Relaxed structures: Fm-3m CaS(100) on Fd-3m CoAl2O4(100)

2 cells of CaS(100) on 1 of CoAl2O4(100), with [010] along [011]; the film is strained by +0.4% and +0.4% in the plane and +0.1% along its normal. The learned potential PET-MAD placed the film on the substrate, for up to three pairs of terminations. DFT then relaxed up to 6 Å on each side of the interface, with the rest of the substrate held and the rest of the film rigid, and the same atoms of each slab alone.

The interface (18 Al, 14 Ca, 9 Co, 36 O and 14 S atoms), relaxed in r2SCAN+rVV10:
91
Lattice="5.7049 0 0 0 5.7049 0 0 0 51.2" pbc="T T F"
O 1.215 5.287 6.748
O 4.208 3.502 7.238
Al 5.591 4.462 7.327
Co 2.369 5.655 8.138
O 5.655 1.711 9.047
Al 4.192 2.875 8.96
O 0.076 4.184 9.101
O 2.759 1.579 9.169
O 2.737 4.114 9.325
Al 1.321 2.836 9.388
Co 5.692 0.146 10.169
O 4.084 2.843 11.03
Al 2.868 1.418 11.19
O 1.577 2.819 11.175
Al 2.855 4.276 11.19
O 1.582 0.011 11.298
O 4.117 0.002 11.289
Co 5.626 2.852 12.206
O 2.852 1.263 13.087
O 2.852 4.442 13.087
Al 1.426 0 13.203
Al 4.279 0 13.203
O 0 1.263 13.318
O 0 4.442 13.318
Co 2.852 2.852 14.211
O 1.263 0 15.104
O 4.442 0 15.104
Al 0 1.426 15.22
Al 0 4.279 15.22
O 1.263 2.852 15.335
O 4.442 2.852 15.335
Co 2.852 0 16.228
O 0 1.59 17.121
O 0 4.115 17.121
Al 1.426 2.852 17.237
Al 4.279 2.852 17.237
O 2.852 1.59 17.352
O 2.852 4.115 17.352
Co 0 0 18.245
O 1.59 2.852 19.138
O 4.115 2.852 19.138
Al 2.852 1.426 19.254
Al 2.852 4.279 19.254
O 1.59 0 19.369
O 4.115 0 19.369
Co 0.003 2.771 20.255
O 2.848 1.271 21.177
O 2.843 4.429 21.161
Al 1.433 0.015 21.263
O 0.013 4.437 21.276
Al 4.264 5.7 21.27
O 5.69 1.219 21.433
Co 2.795 2.853 22.369
Al 0.046 4.168 23.055
O 1.258 5.61 23.246
O 4.426 5.585 23.155
O 1.161 2.786 23.336
Al 5.703 1.343 23.431
O 4.466 2.908 23.451
Co 2.871 5.344 24.353
O 5.184 1.288 25.205
Al 4.28 2.775 25.276
O 2.907 3.798 25.408
Ca 5.37 0.712 27.33
S 2.492 0.844 27.308
S 5.25 3.598 27.32
Ca 2.325 3.709 27.487
Ca 2.444 0.798 30.188
S 5.295 0.767 30.214
Ca 5.254 3.617 30.241
S 2.409 3.649 30.269
S 2.424 0.782 33.06
Ca 5.276 0.782 33.06
Ca 2.424 3.634 33.06
S 5.276 3.634 33.06
Ca 2.424 0.782 35.906
S 5.276 0.782 35.906
S 2.424 3.634 35.906
Ca 5.276 3.634 35.906
S 2.424 0.782 38.751
Ca 5.276 0.782 38.751
Ca 2.424 3.634 38.751
S 5.276 3.634 38.751
Ca 2.428 0.782 41.605
S 5.278 0.782 41.571
S 2.426 3.635 41.571
Ca 5.28 3.635 41.605
S 2.428 0.782 44.441
Ca 5.281 0.781 44.359
Ca 2.429 3.633 44.359
S 5.281 3.635 44.441

The strained slab of Fm-3m CaS(100) alone (14 Ca and 14 S atoms), relaxed in r2SCAN+rVV10:
28
Lattice="5.7049 0 0 0 5.7049 0 0 0 30.24" pbc="T T F"
S 2.42 0.782 6.583
S 5.273 3.635 6.583
Ca 5.273 0.782 6.676
Ca 2.42 3.634 6.676
Ca 2.419 0.782 9.428
S 5.272 0.782 9.449
S 2.419 3.635 9.449
Ca 5.272 3.634 9.428
S 2.418 0.782 12.275
Ca 5.271 0.782 12.275
Ca 2.418 3.635 12.275
S 5.271 3.635 12.275
Ca 2.418 0.782 15.12
S 5.271 0.782 15.12
S 2.418 3.635 15.12
Ca 5.271 3.635 15.12
S 2.418 0.782 17.966
Ca 5.271 0.782 17.966
Ca 2.418 3.635 17.966
S 5.271 3.635 17.966
Ca 2.422 0.783 20.82
S 5.272 0.783 20.785
S 2.42 3.636 20.785
Ca 5.275 3.635 20.82
Ca 5.275 0.781 23.573
Ca 2.423 3.634 23.573
S 2.423 0.783 23.656
S 5.275 3.636 23.656

The interface (18 Al, 14 Ca, 9 Co, 36 O and 14 S atoms), relaxed in r2SCAN+rVV10:
91
Lattice="5.7049 0 0 0 5.7049 0 0 0 51.2" pbc="T T F"
O 1.255 5.503 6.772
O 4.094 4.053 7.292
Al 5.629 4.783 7.439
Co 2.711 5.496 7.931
O 5.605 1.723 8.947
Al 4.186 2.963 8.986
O 2.789 1.593 9.101
O 0.092 4.169 9.115
Al 1.334 2.791 9.337
O 2.704 4.104 9.35
Co 5.703 0.186 10.156
O 4.093 2.849 11.006
Al 2.878 1.41 11.145
O 1.567 2.779 11.145
Al 2.834 4.267 11.183
O 1.576 0.01 11.278
O 4.118 0 11.265
Co 5.631 2.852 12.188
O 2.852 1.263 13.066
O 2.852 4.442 13.066
Al 1.426 0 13.181
Al 4.279 0 13.181
O 0 1.263 13.297
O 0 4.442 13.297
Co 2.852 2.852 14.19
O 1.263 0 15.083
O 4.442 0 15.083
Al 0 1.426 15.198
Al 0 4.279 15.198
O 1.263 2.852 15.314
O 4.442 2.852 15.314
Co 2.852 0 16.207
O 0 1.59 17.1
O 0 4.115 17.1
Al 1.426 2.852 17.215
Al 4.279 2.852 17.215
O 2.852 1.59 17.331
O 2.852 4.115 17.331
Co 0 0 18.224
O 1.59 2.852 19.117
O 4.115 2.852 19.117
Al 2.852 1.426 19.232
Al 2.852 4.279 19.232
O 1.59 0 19.348
O 4.115 0 19.348
Co 0.003 2.935 20.234
O 2.843 1.276 21.14
Al 4.264 0.006 21.249
O 2.848 4.434 21.156
Al 1.433 5.691 21.242
O 0.013 1.269 21.254
O 5.69 4.487 21.412
Co 2.794 2.852 22.347
Al 0.046 1.537 23.034
O 4.425 0.121 23.133
O 1.257 0.096 23.225
O 1.16 2.921 23.316
O 4.466 2.797 23.429
Al 5.702 4.364 23.41
Co 2.872 0.359 24.333
O 5.178 4.42 25.184
Al 4.277 2.93 25.254
O 2.904 1.908 25.385
S 5.244 2.111 27.299
S 2.484 4.865 27.285
Ca 5.362 4.997 27.309
Ca 2.318 2.001 27.463
S 2.4 2.064 30.246
Ca 5.246 2.095 30.219
Ca 2.435 4.914 30.166
S 5.286 4.945 30.192
Ca 2.414 2.078 33.037
S 5.267 2.078 33.037
S 2.414 4.931 33.037
Ca 5.267 4.931 33.037
S 2.414 2.078 35.883
Ca 5.267 2.078 35.883
Ca 2.414 4.931 35.883
S 5.267 4.931 35.883
Ca 2.414 2.078 38.728
S 5.267 2.078 38.728
S 2.414 4.931 38.728
Ca 5.267 4.931 38.728
S 2.416 2.079 41.548
S 5.269 4.932 41.548
Ca 5.271 2.079 41.582
Ca 2.419 4.931 41.582
Ca 2.419 2.077 44.336
Ca 5.272 4.93 44.336
S 5.271 2.079 44.419
S 2.419 4.931 44.419
